Relaxed point defects in ScSb3Te6 (R-3m)

Each is one defect in a periodic cell, named by the atoms that it adds and removes. Nearby atoms may have rearranged, and its site needn't be the most stable one. Unless it was free, the lattice is the bulk crystal's, which may come from another functional.

Mn in place of one Sc atom (MnSb18Sc5Te36, charge -2, atomic moments summing to 4.1 μB), relaxed in HSE06:
60
Lattice="-4.2428 -2.4496 -10.3865 8.4855 4.8991 -10.3865 12.7283 -7.3487 0" pbc="T T T"
Sc 8.496 0.013 -19.025
Sb 14.851 -3.693 -18.757
Te 8.464 -2.295 -17.257
Te 14.807 -6.147 -17.187
Te 6.486 1.125 -17.244
Te 12.714 -2.47 -17.092
Te 8.506 -4.896 -14.088
Te 4.259 2.45 -14.062
Te 6.471 -1.177 -13.954
Te 12.76 -5.06 -13.917
Te 14.959 -1.17 -13.946
Te 2.002 -1.128 -13.92
Te 10.501 -1.133 -13.938
Te 8.5 2.298 -13.914
Sb 8.49 -7.358 -12.42
Sb 6.366 -3.675 -12.418
Sb 10.657 -3.663 -12.43
Sb 14.857 -3.679 -12.381
Sb 2.152 -3.643 -12.43
Sb 4.249 0.002 -12.383
Sb 12.73 -0.002 -12.421
Sb 6.39 3.682 -12.384
Sc -0.003 -0.007 -12.14
Sc 8.478 -0.009 -12.148
Te 6.368 -6.122 -10.391
Te 10.605 -6.123 -10.398
Te -0.003 -2.455 -10.399
Te 4.246 -2.459 -10.395
Te 8.495 -2.46 -10.402
Te 12.726 -2.447 -10.396
Te 16.972 -2.432 -10.394
Te 2.097 1.211 -10.417
Te 6.406 1.201 -10.416
Te 10.617 1.224 -10.394
Sc 8.498 -4.897 -8.638
Mn 16.979 -4.842 -8.495
Sb 4.247 -4.899 -8.358
Sb 12.75 -4.891 -8.375
Sb 14.819 -1.267 -8.37
Sb -2.155 -1.249 -8.354
Sb 2.144 -1.205 -8.392
Sb 6.313 -1.22 -8.391
Sb 10.603 -1.225 -8.371
Sb 8.47 2.455 -8.372
Te 8.468 -7.194 -6.862
Te 6.489 -3.761 -6.865
Te 4.229 0.132 -6.866
Te 2.028 -3.715 -6.831
Te 10.512 -3.723 -6.829
Te 14.928 -3.741 -6.826
Te 0 -0.001 -6.716
Te 8.457 -0.001 -6.71
Te 4.257 -2.44 -3.701
Te 2.211 1.269 -3.581
Te 10.479 -6.038 -3.525
Te 8.508 -2.6 -3.539
Sb 2.116 -1.22 -2.025
Sc 8.478 -4.908 -1.748
Te 6.363 -3.671 -0.007
Te 0.003 0.001 -0.007

Mo in place of one Sc atom (MoSb18Sc5Te36, charge +3, atomic moments summing to 1.8 μB), loosely relaxed in r2SCAN+rVV10:
60
Lattice="-4.2428 -2.4496 -10.3865 8.4855 4.8991 -10.3865 12.7283 -7.3487 0" pbc="T T T"
Sc 8.485 -0.001 -18.985
Sb 14.834 -3.664 -18.744
Te 14.597 -6.262 -17.253
Te 8.506 -2.323 -17.166
Te 6.431 1.15 -17.173
Te 12.723 -2.436 -17.024
Te 8.539 -4.9 -14.161
Te 4.235 2.438 -14.106
Te 12.773 -5.026 -13.976
Te 14.966 -1.182 -13.984
Te 2.045 -1.133 -13.975
Te 6.47 -1.148 -13.986
Te 10.489 -1.14 -13.999
Te 8.477 2.312 -13.959
Sb 8.5 -7.345 -12.458
Sb 6.375 -3.681 -12.46
Sb 10.643 -3.64 -12.453
Sb 12.725 0.017 -12.462
Sb 2.166 -3.663 -12.449
Sb 14.85 -3.67 -12.395
Sb 19.111 -3.66 -12.392
Sb 4.253 -0.002 -12.401
Sc -0.017 -0.012 -12.166
Sc 8.494 -0.018 -12.152
Te 2.117 -6.11 -10.376
Te 6.363 -6.134 -10.379
Te 10.612 -6.131 -10.38
Te 4.262 -2.461 -10.392
Te 8.491 -2.458 -10.375
Te 21.209 -2.451 -10.388
Te 0 -2.441 -10.382
Te 12.736 -2.424 -10.395
Te 10.59 1.227 -10.378
Te 16.973 -2.534 -10.325
Te 2.197 1.262 -10.321
Te 6.285 1.261 -10.313
Sc 8.489 -4.9 -8.591
Mo 4.242 2.443 -8.612
Sb 12.711 -4.895 -8.39
Sb 6.387 -1.254 -8.366
Sb 2.124 -1.241 -8.381
Sb 14.848 -1.181 -8.372
Sb 8.48 2.425 -8.351
Sb 4.248 -4.866 -8.322
Sb -2.162 -1.255 -8.35
Sb 10.638 -1.24 -8.33
Te 15.05 -3.794 -6.92
Te 4.24 0.24 -6.9
Te 8.456 -7.253 -6.788
Te 10.534 -3.757 -6.762
Te 2.007 -3.7 -6.762
Te 6.482 -3.724 -6.766
Te 12.699 -7.363 -6.68
Te 8.498 -0.022 -6.643
Te 4.263 -2.399 -3.775
Te 10.485 -6.072 -3.572
Te 8.498 -2.61 -3.605
Te 2.247 1.295 -3.639
Sb 2.121 -1.206 -2.066
Sc 8.475 -4.89 -1.756

Mo in place of one Sc atom (MoSb18Sc5Te36, charge +1, atomic moments summing to 1.9 μB), loosely relaxed in r2SCAN+rVV10:
60
Lattice="-4.2428 -2.4496 -10.3865 8.4855 4.8991 -10.3865 12.7283 -7.3487 0" pbc="T T T"
Sc 8.486 0.015 -18.986
Sb 14.839 -3.669 -18.744
Te 14.628 -6.245 -17.226
Te 8.5 -2.321 -17.189
Te 6.454 1.155 -17.186
Te 12.705 -2.435 -17.024
Te 8.524 -4.904 -14.161
Te 4.24 2.449 -14.135
Te 12.73 -5.033 -13.985
Te 2.002 -1.152 -13.984
Te 6.485 -1.151 -13.986
Te 14.977 -1.167 -13.989
Te 10.481 -1.144 -13.977
Te 8.483 2.311 -13.936
Sb 12.721 0.005 -12.452
Sb 8.506 -7.348 -12.447
Sb 2.148 -3.66 -12.438
Sb 6.362 -3.681 -12.445
Sb 10.631 -3.651 -12.439
Sb 14.842 -3.682 -12.419
Sb 4.234 -0.001 -12.424
Sb 6.375 3.681 -12.379
Sc 12.719 -7.352 -12.165
Sc 8.481 -0.004 -12.141
Te 2.119 -6.112 -10.376
Te 6.365 -6.131 -10.379
Te 10.627 -6.12 -10.381
Te 4.257 -2.456 -10.399
Te 8.495 -2.459 -10.377
Te 0.015 -2.435 -10.381
Te 12.733 -2.436 -10.4
Te 2.166 1.247 -10.352
Te 10.6 1.227 -10.377
Te 8.477 4.894 -10.387
Te 16.96 -2.524 -10.344
Te 6.298 1.248 -10.344
Sc 8.505 -4.907 -8.598
Mo 4.249 2.451 -8.609
Sb 12.736 -4.903 -8.352
Sb -2.149 -1.247 -8.369
Sb 2.127 -1.222 -8.361
Sb 6.389 -1.245 -8.378
Sb 14.847 -1.193 -8.381
Sb 4.243 -4.871 -8.333
Sb 10.632 -1.244 -8.344
Sb 8.481 2.434 -8.343
Te 15.076 -3.773 -6.893
Te 4.265 0.239 -6.894
Te 8.467 -7.24 -6.804
Te 10.516 -3.751 -6.76
Te 2.003 -3.711 -6.762
Te 6.49 -3.729 -6.796
Te -0.013 -0.013 -6.65
Te 8.492 -0.034 -6.637
Te 4.256 -2.412 -3.779
Te 10.486 -6.064 -3.557
Te 8.494 -2.605 -3.579
Te 2.241 1.29 -3.638
Sb 2.131 -1.207 -2.056
Sc 8.479 -4.906 -1.754

Mo in place of one Sc atom (MoSb18Sc5Te36, charge -1, atomic moments summing to 2 μB), loosely relaxed in r2SCAN+rVV10:
60
Lattice="-4.2428 -2.4496 -10.3865 8.4855 4.8991 -10.3865 12.7283 -7.3487 0" pbc="T T T"
Sc 8.502 0.005 -18.988
Sb 14.847 -3.677 -18.756
Te 14.652 -6.235 -17.249
Te 8.48 -2.309 -17.182
Te 6.483 1.142 -17.192
Te 12.714 -2.462 -17.016
Te 8.524 -4.897 -14.162
Te 4.249 2.448 -14.149
Te 6.478 -1.157 -13.995
Te 14.973 -1.17 -13.996
Te 1.973 -1.121 -13.956
Te 10.478 -1.137 -13.972
Te 8.509 2.279 -13.953
Te 12.743 -5.078 -13.948
Sb 8.492 -7.342 -12.451
Sb 2.167 -3.663 -12.438
Sb 6.362 -3.671 -12.439
Sb 14.854 -3.682 -12.419
Sb 10.632 -3.637 -12.44
Sb 4.237 0.011 -12.427
Sb 12.73 0 -12.447
Sb 6.387 3.687 -12.42
Sc -0.006 -0.003 -12.151
Sc 8.471 0.003 -12.152
Te 2.125 -6.12 -10.39
Te 6.37 -6.12 -10.385
Te 10.608 -6.122 -10.376
Te 4.252 -2.451 -10.391
Te 16.976 -2.507 -10.367
Te 0.005 -2.449 -10.374
Te 8.489 -2.448 -10.388
Te 12.732 -2.443 -10.394
Te 2.164 1.248 -10.352
Te 10.614 1.224 -10.384
Te 6.319 1.254 -10.368
Sc 8.499 -4.89 -8.601
Mo 4.25 2.453 -8.63
Sb -2.145 -1.243 -8.358
Sb 8.488 2.44 -8.358
Sb 4.247 -4.901 -8.335
Sb 12.736 -4.904 -8.344
Sb 6.34 -1.259 -8.329
Sb 2.125 -1.225 -8.35
Sb 10.61 -1.23 -8.346
Sb 14.815 -1.23 -8.338
Te 15.082 -3.809 -6.883
Te 4.234 0.27 -6.889
Te 8.47 -7.21 -6.813
Te 6.487 -3.754 -6.786
Te 2.021 -3.724 -6.761
Te 10.511 -3.732 -6.763
Te -0.013 -0.009 -6.63
Te 8.471 -0.011 -6.63
Te 4.266 -2.417 -3.775
Te 10.466 -6.02 -3.578
Te 8.498 -2.606 -3.579
Te 2.236 1.288 -3.623
Sb 2.133 -1.215 -2.056
Sc 8.481 -4.915 -1.767
Te 0.002 -0.001 -0.007

Mo in place of one Sc atom (MoSb18Sc5Te36, atomic moments summing to 2.5 μB), loosely relaxed in r2SCAN+rVV10:
60
Lattice="-4.2428 -2.4496 -10.3865 8.4855 4.8991 -10.3865 12.7283 -7.3487 0" pbc="T T T"
Sc 8.499 0.008 -18.99
Sb 14.851 -3.674 -18.75
Te 14.644 -6.236 -17.243
Te 8.501 -2.319 -17.192
Te 6.476 1.155 -17.189
Te 12.714 -2.458 -17.026
Te 8.519 -4.898 -14.153
Te 4.243 2.447 -14.148
Te 12.725 -5.054 -13.952
Te 1.987 -1.151 -13.96
Te 6.488 -1.157 -13.993
Te 10.485 -1.157 -13.967
Te 14.975 -1.162 -13.997
Te 8.489 2.294 -13.948
Sb 8.493 -7.349 -12.448
Sb 2.144 -3.658 -12.416
Sb 6.358 -3.677 -12.437
Sb 10.627 -3.66 -12.414
Sb 14.849 -3.678 -12.425
Sb 4.24 0.004 -12.432
Sb 12.725 -0.002 -12.445
Sb 6.375 3.682 -12.4
Sc -0.008 -0.006 -12.151
Sc 8.477 -0.005 -12.148
Te 2.124 -6.12 -10.382
Te 6.365 -6.124 -10.385
Te 10.611 -6.124 -10.38
Te 4.251 -2.451 -10.391
Te 16.974 -2.502 -10.363
Te 0.005 -2.446 -10.379
Te 8.488 -2.449 -10.379
Te 12.732 -2.445 -10.394
Te 2.162 1.246 -10.359
Te 10.609 1.224 -10.383
Te 6.321 1.252 -10.363
Sc 8.501 -4.894 -8.603
Mo 4.25 2.454 -8.644
Sb -2.137 -1.24 -8.36
Sb 2.126 -1.225 -8.352
Sb 6.361 -1.236 -8.375
Sb 14.843 -1.225 -8.381
Sb 8.488 2.443 -8.353
Sb 4.25 -4.89 -8.332
Sb 12.734 -4.904 -8.346
Sb 10.622 -1.23 -8.338
Te 15.067 -3.785 -6.885
Te 4.251 0.245 -6.89
Te 8.48 -7.221 -6.81
Te 2.016 -3.724 -6.758
Te 6.49 -3.728 -6.799
Te 10.51 -3.738 -6.757
Te -0.01 -0.01 -6.634
Te 8.476 -0.012 -6.637
Te 4.26 -2.417 -3.768
Te 10.473 -6.049 -3.57
Te 8.485 -2.591 -3.574
Te 2.24 1.291 -3.625
Sb 2.124 -1.212 -2.054
Sc 8.476 -4.907 -1.764
Te -0.001 -0.002 -0.005

Mo in place of one Sc atom (MoSb18Sc5Te36, charge +2, atomic moments summing to 1.2 μB), loosely relaxed in r2SCAN+rVV10:
60
Lattice="-4.2428 -2.4496 -10.3865 8.4855 4.8991 -10.3865 12.7283 -7.3487 0" pbc="T T T"
Sc 8.486 0.01 -18.981
Sb 14.835 -3.663 -18.747
Te 14.612 -6.257 -17.245
Te 8.5 -2.322 -17.184
Te 6.433 1.15 -17.189
Te 12.711 -2.435 -17.031
Te 8.536 -4.899 -14.152
Te 4.225 2.439 -14.126
Te 12.76 -5.032 -13.99
Te 14.973 -1.186 -13.981
Te 2.016 -1.139 -13.994
Te 6.472 -1.145 -13.978
Te 10.484 -1.136 -13.98
Te 8.476 2.307 -13.941
Sb 2.164 -3.656 -12.452
Sb 12.73 0.014 -12.452
Sb 8.504 -7.351 -12.446
Sb 6.368 -3.679 -12.44
Sb 14.848 -3.685 -12.406
Sb 10.643 -3.641 -12.449
Sb 4.233 0.009 -12.427
Sb 6.377 3.675 -12.369
Sc -0.022 -0.015 -12.177
Sc 8.49 -0.012 -12.146
Te 2.118 -6.106 -10.381
Te 6.363 -6.134 -10.38
Te 10.626 -6.12 -10.382
Te 4.265 -2.457 -10.392
Te 8.496 -2.462 -10.381
Te 21.204 -2.452 -10.388
Te 0.019 -2.436 -10.386
Te 12.733 -2.418 -10.396
Te 10.596 1.229 -10.379
Te 16.96 -2.54 -10.318
Te 6.273 1.247 -10.315
Te 2.186 1.252 -10.323
Sc 8.495 -4.904 -8.592
Mo 4.248 2.449 -8.602
Sb 12.724 -4.908 -8.377
Sb -2.15 -1.247 -8.368
Sb 2.124 -1.227 -8.365
Sb 6.386 -1.248 -8.368
Sb 14.846 -1.188 -8.38
Sb 8.48 2.427 -8.357
Sb 4.245 -4.86 -8.335
Sb 10.639 -1.242 -8.343
Te 15.072 -3.783 -6.911
Te 4.263 0.243 -6.889
Te 8.459 -7.249 -6.804
Te 10.528 -3.755 -6.766
Te 2.005 -3.702 -6.761
Te 6.483 -3.729 -6.781
Te 12.704 -7.361 -6.663
Te 8.5 -0.027 -6.645
Te 4.266 -2.398 -3.771
Te 14.965 -6.055 -3.643
Te 8.504 -2.613 -3.592
Te 10.489 -6.077 -3.549
Sb 2.12 -1.202 -2.056
Sc 8.477 -4.897 -1.758

Mo in place of one Sc atom (MoSb18Sc5Te36, charge +4, atomic moments summing to 0.6 μB), loosely relaxed in r2SCAN+rVV10:
60
Lattice="-4.2428 -2.4496 -10.3865 8.4855 4.8991 -10.3865 12.7283 -7.3487 0" pbc="T T T"
Sc 8.494 0.001 -18.988
Sb 14.821 -3.633 -18.75
Te 14.581 -6.274 -17.315
Te 8.513 -2.325 -17.176
Te 6.428 1.148 -17.183
Te 12.72 -2.435 -17.025
Te 8.516 -4.898 -14.151
Te 17.002 -4.878 -14.091
Te 12.772 -5.019 -13.989
Te 14.965 -1.194 -13.981
Te 2.045 -1.129 -13.995
Te 6.463 -1.147 -13.982
Te 10.483 -1.131 -14.002
Te 8.449 2.343 -13.947
Sb 8.51 -7.354 -12.456
Sb 2.157 -3.665 -12.468
Sb 10.636 -3.647 -12.465
Sb 12.729 0.002 -12.455
Sb 6.368 -3.673 -12.448
Sb 14.846 -3.678 -12.404
Sb 4.246 0.003 -12.418
Sb 6.391 3.69 -12.351
Sc -0.004 -0.003 -12.17
Sc 8.499 -0.019 -12.153
Te 2.126 -6.123 -10.378
Te 6.361 -6.136 -10.374
Te 10.62 -6.125 -10.381
Te 4.251 -2.458 -10.385
Te -4.231 -2.443 -10.382
Te 0.011 -2.437 -10.38
Te 8.48 -2.446 -10.37
Te 12.729 -2.437 -10.386
Te 10.592 1.224 -10.373
Te 16.971 -2.604 -10.271
Te 2.234 1.28 -10.288
Te 6.223 1.291 -10.251
Sc 8.497 -4.892 -8.593
Mo 16.984 -4.881 -8.6
Sb 12.716 -4.908 -8.392
Sb -2.168 -1.256 -8.351
Sb 6.378 -1.266 -8.357
Sb 2.106 -1.234 -8.39
Sb 14.844 -1.182 -8.365
Sb 8.507 2.408 -8.356
Sb 4.245 -4.862 -8.327
Sb 10.637 -1.246 -8.335
Te 4.229 0.274 -6.954
Te 15.074 -3.812 -6.946
Te 8.443 -7.256 -6.801
Te 10.55 -3.764 -6.766
Te 2.005 -3.679 -6.771
Te 6.487 -3.721 -6.773
Te -0.045 -0.027 -6.678
Te 8.497 -0.023 -6.648
Te 4.257 -2.419 -3.765
Te 10.501 -6.117 -3.565
Te 8.51 -2.622 -3.604
Te 2.257 1.297 -3.641
Sb 2.121 -1.2 -2.058
Sc 8.48 -4.886 -1.766

Mo in place of one Sc atom (MoSb18Sc5Te36, charge +4), relaxed in HSE06:
60
Lattice="-4.2428 -2.4496 -10.3865 8.4855 4.8991 -10.3865 12.7283 -7.3487 0" pbc="T T T"
Sc 8.494 -0.004 -19.018
Sb 14.824 -3.666 -18.784
Te 14.621 -6.254 -17.35
Te 6.406 1.155 -17.25
Te 8.505 -2.34 -17.228
Te 12.734 -2.451 -17.104
Te 8.507 -4.899 -14.061
Te 10.517 -1.14 -13.951
Te 4.269 2.455 -14.016
Te 12.754 -4.998 -13.928
Te 6.465 -1.155 -13.919
Te 14.958 -1.186 -13.924
Te 2.061 -1.14 -13.933
Te 8.454 2.351 -13.891
Sb 8.51 -7.368 -12.415
Sb 2.168 -3.66 -12.429
Sb 6.363 -3.673 -12.413
Sb 14.841 -3.675 -12.377
Sb 10.645 -3.644 -12.424
Sb 4.247 -0.007 -12.384
Sb 12.737 -0.004 -12.412
Sb 19.121 -3.655 -12.334
Sc 12.721 -7.35 -12.147
Sc 8.516 -0.023 -12.13
Te 2.127 -6.124 -10.379
Te 6.362 -6.141 -10.376
Te 10.617 -6.126 -10.389
Te 4.253 -2.459 -10.375
Te -4.228 -2.445 -10.388
Te 0.013 -2.439 -10.384
Te 8.474 -2.444 -10.369
Te 12.733 -2.439 -10.377
Te 10.59 1.23 -10.374
Te 16.972 -2.575 -10.306
Te 2.213 1.268 -10.323
Te 6.254 1.286 -10.29
Mo 16.967 -4.895 -8.652
Sc 8.496 -4.894 -8.626
Sb 4.242 -4.869 -8.365
Sb 12.731 -4.892 -8.408
Sb 6.358 -1.251 -8.379
Sb -2.161 -1.247 -8.384
Sb 2.122 -1.222 -8.409
Sb 10.63 -1.241 -8.369
Sb 14.837 -1.21 -8.384
Sb 8.473 2.428 -8.399
Te 15.039 -3.787 -6.967
Te 4.231 0.235 -6.973
Te 8.45 -7.272 -6.855
Te 2.018 -3.686 -6.832
Te 6.468 -3.72 -6.838
Te 10.549 -3.748 -6.825
Te -0.033 -0.02 -6.748
Te 8.484 0.009 -6.727
Te 4.264 -2.431 -3.676
Te 8.509 -2.593 -3.557
Te 2.238 1.286 -3.579
Te 10.513 -6.116 -3.517
Sb 2.116 -1.198 -2.022
Sc 8.48 -4.877 -1.742

Mo in place of one Sc atom (MoSb18Sc5Te36, charge +3), relaxed in HSE06:
60
Lattice="-4.2428 -2.4496 -10.3865 8.4855 4.8991 -10.3865 12.7283 -7.3487 0" pbc="T T T"
Sc 8.494 0.011 -19.011
Sb 14.815 -3.63 -18.781
Te 14.587 -6.274 -17.394
Te 6.415 1.14 -17.257
Te 8.52 -2.335 -17.246
Te 12.708 -2.429 -17.097
Te 8.515 -4.898 -14.062
Te 17.011 -4.87 -14.029
Te 2.04 -1.143 -13.952
Te 12.765 -5.01 -13.938
Te 6.458 -1.152 -13.914
Te 14.962 -1.198 -13.92
Te 10.473 -1.127 -13.937
Te 8.442 2.353 -13.86
Sb 8.52 -7.367 -12.411
Sb 2.169 -3.663 -12.434
Sb 6.35 -3.672 -12.405
Sb 14.843 -3.687 -12.389
Sb 10.641 -3.635 -12.431
Sb 4.231 0.006 -12.409
Sb 12.725 -0.013 -12.42
Sb 6.398 3.688 -12.288
Sc -0.002 -0.006 -12.152
Sc 8.491 -0.014 -12.11
Te 2.124 -6.122 -10.38
Te 6.361 -6.14 -10.368
Te 10.638 -6.117 -10.377
Te 4.263 -2.454 -10.38
Te 8.484 -2.452 -10.375
Te -4.238 -2.446 -10.381
Te 0.028 -2.428 -10.376
Te 12.735 -2.425 -10.386
Te 10.595 1.23 -10.371
Te 16.958 -2.639 -10.259
Te 2.239 1.283 -10.288
Te 6.191 1.292 -10.254
Sc 8.5 -4.897 -8.622
Mo 16.99 -4.882 -8.626
Sb 12.722 -4.913 -8.421
Sb 4.24 -4.848 -8.365
Sb -2.169 -1.255 -8.397
Sb 6.373 -1.256 -8.391
Sb 10.645 -1.251 -8.377
Sb 2.104 -1.226 -8.412
Sb 14.843 -1.187 -8.402
Sb 8.502 2.401 -8.39
Te 15.097 -3.807 -7.035
Te 4.245 0.28 -7.028
Te 8.437 -7.258 -6.876
Te 12.685 -7.367 -6.754
Te 10.555 -3.761 -6.837
Te 2.012 -3.678 -6.828
Te 6.478 -3.71 -6.84
Te 8.505 -0.033 -6.717
Te 4.262 -2.418 -3.679
Te 2.245 1.295 -3.579
Te 10.511 -6.129 -3.477
Te 8.507 -2.626 -3.543
Sb 2.118 -1.187 -2.016
Sc 8.48 -4.896 -1.731

Mo in place of one Sc atom (MoSb18Sc5Te36, charge +2, atomic moments summing to 1.3 μB), relaxed in HSE06:
60
Lattice="-4.2428 -2.4496 -10.3865 8.4855 4.8991 -10.3865 12.7283 -7.3487 0" pbc="T T T"
Sc 8.486 0.012 -19.01
Sb 14.83 -3.675 -18.772
Te 14.623 -6.251 -17.324
Te 8.503 -2.333 -17.239
Te 6.412 1.15 -17.246
Te 12.715 -2.44 -17.094
Te 8.526 -4.894 -14.062
Te 4.232 2.435 -14.06
Te 12.748 -5.021 -13.929
Te 2.022 -1.159 -13.941
Te 14.967 -1.185 -13.925
Te 6.474 -1.148 -13.921
Te 10.493 -1.141 -13.924
Te 8.486 2.318 -13.897
Sb 8.503 -7.359 -12.414
Sb 2.168 -3.653 -12.415
Sb 6.358 -3.67 -12.405
Sb 14.847 -3.685 -12.39
Sb 10.647 -3.639 -12.413
Sb 4.233 0.001 -12.409
Sb 12.733 -0.002 -12.413
Sb 6.394 3.682 -12.356
Sc -0.008 -0.009 -12.137
Sc 8.485 -0.001 -12.108
Te 2.121 -6.109 -10.381
Te 6.367 -6.129 -10.379
Te 10.625 -6.12 -10.383
Te 4.266 -2.456 -10.383
Te 8.492 -2.462 -10.379
Te 21.195 -2.457 -10.39
Te 0.019 -2.436 -10.384
Te 12.742 -2.418 -10.389
Te 10.602 1.233 -10.382
Te 16.958 -2.552 -10.334
Te 6.257 1.247 -10.331
Te 2.201 1.264 -10.338
Sc 8.495 -4.906 -8.621
Mo 4.241 2.448 -8.645
Sb 4.244 -4.862 -8.358
Sb 12.735 -4.9 -8.405
Sb -2.161 -1.248 -8.389
Sb 2.13 -1.222 -8.383
Sb 6.373 -1.241 -8.392
Sb 10.638 -1.238 -8.37
Sb 14.846 -1.199 -8.408
Sb 8.462 2.431 -8.388
Te 15.059 -3.771 -6.984
Te 4.266 0.236 -6.962
Te 8.453 -7.257 -6.855
Te 2.017 -3.705 -6.816
Te 6.468 -3.721 -6.832
Te 10.536 -3.746 -6.83
Te 12.699 -7.354 -6.737
Te 8.497 -0.018 -6.711
Te 4.268 -2.413 -3.68
Te 14.963 -6.056 -3.573
Te 10.509 -6.078 -3.505
Te 8.5 -2.604 -3.535
Sb 2.116 -1.201 -2.027
Sc 8.487 -4.912 -1.724

Mo in place of one Sc atom (MoSb18Sc5Te36, charge +1, atomic moments summing to 1.9 μB), loosely relaxed in HSE06:
60
Lattice="-4.2428 -2.4496 -10.3865 8.4855 4.8991 -10.3865 12.7283 -7.3487 0" pbc="T T T"
Sc 8.487 0.017 -19.01
Sb 14.836 -3.676 -18.767
Te 1.903 1.098 -17.323
Te 8.501 -2.326 -17.238
Te 6.447 1.157 -17.235
Te 12.708 -2.431 -17.093
Te 8.509 -4.906 -14.069
Te 4.247 2.45 -14.053
Te 12.728 -5.017 -13.923
Te 2.022 -1.162 -13.929
Te 6.48 -1.157 -13.936
Te 14.967 -1.166 -13.937
Te 10.48 -1.139 -13.924
Te 8.482 2.328 -13.89
Sb 8.502 -7.358 -12.417
Sb 2.156 -3.657 -12.411
Sb 6.349 -3.671 -12.416
Sb 14.84 -3.675 -12.4
Sb 10.636 -3.642 -12.415
Sb 4.24 -0.009 -12.404
Sb 12.722 -0.013 -12.424
Sb 6.387 3.686 -12.354
Sc 0.01 0.003 -12.131
Sc 8.467 0.007 -12.109
Te 2.119 -6.118 -10.377
Te 6.368 -6.133 -10.376
Te 10.629 -6.118 -10.379
Te 4.259 -2.453 -10.395
Te 8.491 -2.456 -10.376
Te 0.016 -2.434 -10.378
Te 12.737 -2.434 -10.397
Te 10.601 1.233 -10.378
Te 2.184 1.258 -10.359
Te 8.468 4.889 -10.385
Te 16.96 -2.545 -10.347
Te 6.279 1.258 -10.341
Sc 8.504 -4.903 -8.622
Mo 16.966 -4.898 -8.646
Sb 4.242 -4.872 -8.358
Sb 12.74 -4.897 -8.379
Sb -2.159 -1.254 -8.39
Sb 2.132 -1.221 -8.384
Sb 6.385 -1.244 -8.403
Sb 10.63 -1.242 -8.364
Sb 14.848 -1.199 -8.405
Sb 8.48 2.439 -8.369
Te 15.064 -3.764 -6.978
Te 4.276 0.231 -6.987
Te 8.467 -7.248 -6.862
Te 2.019 -3.717 -6.817
Te 6.473 -3.729 -6.844
Te 10.524 -3.745 -6.815
Te 12.711 -7.357 -6.733
Te 8.49 -0.024 -6.708
Te 4.253 -2.425 -3.683
Te 14.968 -6.054 -3.559
Te 10.505 -6.073 -3.506
Te 8.493 -2.611 -3.523
Sb 2.123 -1.205 -2.03
Sc 8.485 -4.926 -1.722

Mo in place of one Sc atom (MoSb18Sc5Te36, atomic moments summing to 2.6 μB), loosely relaxed in HSE06:
60
Lattice="-4.2428 -2.4496 -10.3865 8.4855 4.8991 -10.3865 12.7283 -7.3487 0" pbc="T T T"
Te 10.61 -1.226 -20.767
Sc 8.498 0.009 -19.01
Sb 14.849 -3.684 -18.779
Te 1.918 1.105 -17.332
Te 8.501 -2.327 -17.244
Te 6.46 1.159 -17.241
Te 12.721 -2.454 -17.104
Te 8.502 -4.899 -14.062
Te 4.253 2.447 -14.054
Te 12.726 -5.037 -13.898
Te 2.007 -1.158 -13.907
Te 6.481 -1.159 -13.943
Te 10.481 -1.152 -13.905
Te 14.962 -1.163 -13.941
Te 8.486 2.309 -13.902
Sb 8.487 -7.361 -12.421
Sb 2.151 -3.654 -12.39
Sb 6.346 -3.665 -12.408
Sb 10.634 -3.656 -12.391
Sb 14.845 -3.672 -12.399
Sb 4.245 -0.007 -12.404
Sb 12.726 -0.02 -12.414
Sb 6.389 3.69 -12.375
Sc 0.009 0.002 -12.116
Sc 8.462 0.006 -12.115
Te 6.367 -6.126 -10.382
Te 10.613 -6.121 -10.377
Te 4.251 -2.452 -10.388
Te 16.973 -2.52 -10.365
Te 0.006 -2.447 -10.377
Te 8.485 -2.447 -10.378
Te 12.732 -2.444 -10.392
Te 10.609 1.228 -10.382
Te 2.177 1.257 -10.356
Te 6.306 1.261 -10.362
Te 8.484 4.896 -10.391
Mo 16.979 -4.892 -8.68
Sc 8.499 -4.89 -8.623
Sb 4.249 -4.884 -8.356
Sb 12.737 -4.894 -8.372
Sb -2.146 -1.245 -8.38
Sb 2.132 -1.225 -8.379
Sb 6.357 -1.235 -8.402
Sb 10.625 -1.232 -8.361
Sb 14.843 -1.231 -8.404
Sb 8.483 2.45 -8.383
Te 15.067 -3.789 -6.976
Te 4.255 0.249 -6.984
Te 8.476 -7.234 -6.866
Te 2.029 -3.719 -6.816
Te 6.473 -3.725 -6.848
Te 10.521 -3.731 -6.813
Te 12.719 -7.352 -6.721
Te 8.477 -0.002 -6.718
Te 4.258 -2.436 -3.674
Te 10.487 -6.055 -3.525
Te 8.486 -2.601 -3.509
Te 2.241 1.293 -3.549
Sb 2.115 -1.214 -2.03
Sc 8.479 -4.929 -1.731
